Relaxed structures from a DFT study of S substituting for Al at the metastable form of the coincidence interface of Al3Sc(111) with N-terminated wurtzite AlN(000-1)

They can include metastable forms and reference structures, such as a clean host or a free molecule. Learned potentials proposed many of the starting structures, and made any amorphous part.

A slab (Al132N52SSc27, net moment 6.4 μB), relaxed in r2SCAN with the first 42 atoms held:
212
Lattice="11.5584 0 0 -5.7792 10.0099 0 0 0 37.69" pbc="T T F"
N 8.051 0.807 13.53
N -0.331 1.564 13.531
Al 9.42 2.101 13.467
N 8.975 3.933 13.534
N 4.977 0.054 13.588
N 2.796 2.352 13.649
N 5.889 3.166 13.575
N 0.543 4.616 13.584
N 3.635 5.432 13.571
N -1.694 6.969 13.589
N 1.389 7.705 13.645
N 4.478 8.525 13.577
N -3.926 9.286 13.589
N 6.724 6.248 13.651
Al 3.196 0.533 14.184
Al 6.301 1.373 14.181
Al 0.986 2.839 14.209
Al 4.128 3.683 14.192
Al 7.207 4.435 14.203
Al -1.216 5.163 14.187
Al 1.875 5.885 14.189
Al 4.902 6.737 14.185
Al -3.457 7.501 14.184
Al -0.384 8.271 14.18
Al 2.717 9.033 14.196
Al 5.828 9.775 14.185
Al -2.169 7.077 16.733
Al -3.611 9.604 16.727
Al -0.705 9.588 16.729
Al 6.504 2.029 16.802
Al 0.692 2.117 16.83
Sc 3.564 2.085 16.826
Al 5.026 4.549 16.766
Al 7.94 4.536 16.832
Al -0.761 4.61 16.803
Al 2.16 4.64 16.764
Sc 6.538 7.043 16.824
Sc 0.753 7.132 16.829
Al 3.672 7.075 16.76
Al 2.222 9.6 16.828
Al 5.111 9.616 16.797
Sc 9.395 2.08 16.916
N 3.197 0.56 6.543
N 4.081 3.641 6.535
N 1.849 5.937 6.541
N 4.965 6.726 6.502
N -3.476 7.491 6.543
N -0.371 8.258 6.521
N 6.308 1.322 6.554
N 0.954 2.856 6.591
N 7.194 4.409 6.555
N -1.257 5.18 6.567
N 2.743 9.027 6.56
N 5.852 9.805 6.617
Al 5.027 0.025 6.836
N 9.418 2.099 6.815
Al -1.644 6.962 6.843
Al 4.573 8.498 6.846
Al 8.044 0.843 6.874
Al -0.34 1.572 6.86
Al 2.69 2.372 6.864
Al 5.874 3.063 6.858
Al 9.017 3.919 6.876
Al 0.475 4.614 6.851
Al 3.677 5.483 6.854
Al 6.685 6.227 6.853
Al 1.35 7.754 6.86
Al -3.972 9.305 6.879
N 4.938 0.047 8.811
Al 9.409 2.093 8.834
N 2.799 2.338 8.799
N 5.852 3.176 8.798
N 0.547 4.694 8.817
N 3.613 5.412 8.8
N 6.763 6.225 8.794
N -1.725 6.995 8.815
N 1.422 7.725 8.798
N 4.48 8.504 8.817
N -3.885 9.273 8.816
N 8.06 0.767 8.889
N 8.933 3.927 8.889
N -0.351 1.591 8.967
Al 6.275 1.336 9.184
Al 0.999 2.884 9.187
Al -1.245 5.202 9.196
Al 4.957 6.719 9.204
Al -0.378 8.264 9.207
Al 5.85 9.776 9.173
Al 3.201 0.551 9.297
Al 4.082 3.639 9.289
Al 7.175 4.444 9.291
Al 1.856 5.946 9.292
Al -3.467 7.489 9.296
Al 2.735 8.998 9.297
N 6.266 1.353 11.15
N 3.184 0.56 11.219
N 1.027 2.88 11.163
N 4.085 3.642 11.204
N 7.165 4.452 11.203
N -1.225 5.2 11.16
N 1.861 5.949 11.211
N 4.964 6.714 11.17
N -3.479 7.484 11.22
N -0.361 8.263 11.181
N 2.719 8.991 11.21
N 5.865 9.748 11.152
Al 8.03 0.79 11.545
Al -0.317 1.567 11.46
N 9.405 2.106 11.456
Al 4.971 0.05 11.641
Al 8.966 3.957 11.552
Al 0.534 4.645 11.644
Al -1.687 6.975 11.644
Al 4.513 8.511 11.639
Al 2.766 2.359 11.68
Al 5.865 3.14 11.658
Al 3.638 5.439 11.653
Al 6.725 6.234 11.682
Al 1.392 7.724 11.68
Al -3.935 9.283 11.657
Sc 0.756 0.441 19.227
Al 3.628 0.4 19.172
Sc 6.517 0.378 19.222
Al 9.421 0.393 19.203
Al -0.71 2.944 19.206
Al 2.159 2.945 19.174
Al 5.07 2.905 19.154
Al 7.926 2.908 19.205
Sc -2.196 5.431 19.224
Al 0.717 5.42 19.155
Sc 3.62 5.42 19.225
Al 6.493 5.392 19.172
Al -3.596 7.937 19.171
Al -0.732 7.924 19.172
Al 2.206 7.92 19.173
Al 5.074 7.934 19.151
Sc 3.631 8.749 21.549
Al -0.704 1.249 21.571
Al 5.066 1.241 21.558
Al 7.952 1.239 21.569
Al 2.179 1.253 21.565
Sc 6.502 3.745 21.551
Al -2.164 3.758 21.568
Sc 0.732 3.761 21.555
Al 3.617 3.756 21.561
Al -3.607 6.254 21.561
Al -0.718 6.259 21.558
Al 2.183 6.255 21.561
Al 5.066 6.25 21.56
Al -5.04 8.762 21.56
Sc -2.159 8.756 21.553
Al 0.733 8.752 21.561
Al 0.73 2.082 23.934
Sc 3.619 2.082 23.934
Al 6.513 2.079 23.918
Sc 9.401 2.078 23.934
Al -0.712 4.587 23.93
Al 2.177 4.591 23.916
Al 5.07 4.586 23.91
Al 7.959 4.582 23.92
Al -2.158 7.092 23.931
Sc 0.733 7.091 23.936
Al 3.625 7.09 23.913
Sc 6.513 7.096 23.928
Al -3.599 9.592 23.931
Al -0.713 9.587 23.93
Al 2.18 9.59 23.928
Al 5.068 9.591 23.931
Sc 0.732 0.419 26.304
Al 3.63 0.398 26.313
Sc 6.526 0.426 26.269
Al 9.403 0.421 26.312
Al -0.719 2.915 26.313
Al 2.178 2.907 26.299
Al 5.07 2.904 26.276
Al 7.975 2.919 26.302
Sc -2.15 5.418 26.267
Al 0.73 5.433 26.301
Sc 3.637 5.416 26.261
Al 6.526 5.436 26.268
Al -3.585 7.926 26.317
Al -0.701 7.921 26.341
Al 2.17 7.924 26.3
Al 5.07 7.937 26.288
Al 5.118 1.23 28.628
Sc 0.718 3.77 28.636
Sc 6.499 3.8 28.586
Al 2.266 6.179 28.599
Sc 3.611 8.74 28.64
Al 2.183 1.228 28.701
Al 3.628 3.717 28.655
Al 9.392 3.738 28.715
Al -0.746 6.246 28.726
Al 5.068 6.236 28.657
Al -3.562 6.251 28.656
Al 0.732 8.732 28.696
Al -5.061 8.811 28.72
Al 8.01 1.272 28.783
Al 10.801 1.301 28.813
Sc -2.174 8.765 28.78
Al 0.934 6.855 30.793
Al 6.734 2.424 30.899
Al 0.845 2.009 30.973
Al 2.31 4.386 31.006
Al 4.95 4.608 30.984
Al 3.657 6.99 31.047
Sc 6.59 7.037 30.956
Sc 3.853 1.812 31.094
Al -3.827 9.627 31.145
Al 5.048 9.616 31.058
Sc 1.893 9.579 31.273
S 5.977 1.011 32.46
